Relaxed surfaces of Mg4HgZnCd2Sb16 (P1)

Miller indices refer to the conventional cell with roughly a = 10.7 Å, b = 8.8 Å, c = 9.0 Å, alpha = 90.0°, beta = 102.3°, gamma = 90.0°. A slab's termination, or an adsorbate's site, needn't be the most stable one. Unless it was free, the lattice is the bulk crystal's, which may come from another functional.

A (1-10) slab (4 Cd, 2 Hg, 8 Mg, 32 Sb and 2 Zn atoms), relaxed in r2SCAN+rVV10 with the first 20 atoms held:
48
Lattice="9.1239 0 0 -2.2809 13.5254 0 0 0 25.5684" pbc="T T F"
Sb -1.106 7.516 10.598
Sb 3.425 7.678 10.71
Sb 5.694 3.643 10.919
Sb 1.156 3.596 11.067
Sb -1.138 10.283 11.082
Sb 3.42 10.451 11.07
Cd 7.956 1.961 11.323
Sb 3.454 1.988 11.424
Mg 5.696 6.4 11.645
Mg 1.187 6.368 11.665
Mg -1.139 10.404 13.915
Mg 3.39 10.455 13.904
Sb 7.976 1.156 14.019
Hg 3.449 1.408 14.179
Sb 5.607 6.41 14.491
Sb 1.247 6.527 14.504
Sb -1.083 13.177 14.514
Sb 3.378 13.189 14.629
Sb 5.671 9.188 14.826
Sb 1.144 9.283 14.987
Sb 5.687 9.293 7.085
Sb 5.693 0.628 7.636
Sb 1.195 0.827 7.609
Mg 7.929 4.883 7.794
Sb -1.238 7.664 7.764
Mg 3.47 4.897 7.9
Sb 3.523 7.676 7.875
Hg 1.138 9.146 7.972
Sb 5.693 3.379 8.071
Sb 1.138 3.56 8.238
Zn 3.417 0.475 9.135
Sb 8.041 0.146 9.202
Cd 5.735 10.881 9.414
Sb 1.103 11.319 9.714
Sb 8.009 5.59 15.785
Zn 3.408 5.922 16.038
Sb 3.37 3.249 16.282
Cd 8.011 2.788 16.387
Sb -1.087 13.233 17.336
Cd -1.139 7.749 17.545
Sb 3.4 13.476 17.469
Mg 5.637 11.966 17.597
Sb 5.574 9.164 17.665
Mg 1.24 11.858 17.734
Sb 1.304 9.081 17.826
Sb 5.6 2.696 17.947
Sb 1.235 2.45 17.985
Sb 3.49 7.365 18.288

A (110) slab (4 Cd, 2 Hg, 8 Mg, 32 Sb and 2 Zn atoms), relaxed in r2SCAN+rVV10 with the first 20 atoms held:
48
Lattice="9.1239 0 0 -2.2856 13.6248 0 0 0 25.452" pbc="T T F"
Sb 3.385 3.23 10.505
Sb 7.982 3.088 10.626
Sb 5.7 7.106 10.95
Sb 7.997 0.321 11.021
Sb 3.411 0.475 11.042
Sb 1.134 7.146 11.113
Cd 3.448 8.81 11.264
Mg 5.7 4.335 11.549
Mg 1.104 4.355 11.597
Sb -1.177 8.716 11.581
Mg 3.413 0.228 13.883
Mg 8.028 0.203 13.855
Sb 3.438 9.565 13.953
Zn -1.162 9.461 14.152
Sb 1.093 4.103 14.415
Sb 5.755 4.215 14.384
Sb 1.038 11.049 14.375
Sb 5.802 11.057 14.493
Sb 5.735 1.449 14.805
Sb 1.142 1.366 14.984
Sb 5.74 1.395 7.049
Sb 1.183 9.83 7.521
Sb 5.619 10.028 7.532
Sb 3.453 2.975 7.671
Sb 7.969 3.006 7.792
Mg 3.474 5.746 7.876
Mg 7.946 5.798 7.859
Zn 1.15 1.685 8.062
Sb 5.699 7.293 8.106
Sb 1.157 7.128 8.288
Hg -1.137 10.251 9.098
Sb 3.366 10.62 9.151
Cd 3.388 13.438 9.393
Sb -1.108 13.174 9.595
Sb 3.407 5.099 15.69
Hg 8.001 4.849 16.094
Sb -1.096 7.668 16.117
Cd 3.405 7.925 16.323
Sb 1.087 11.065 17.201
Sb 5.726 10.862 17.337
Cd 3.421 2.973 17.485
Mg 3.471 12.344 17.515
Sb 5.806 1.508 17.646
Mg -1.222 12.444 17.662
Sb 1.006 1.59 17.821
Sb 5.827 8.118 17.843
Sb 1.035 8.331 17.87
Sb 7.911 3.24 18.379
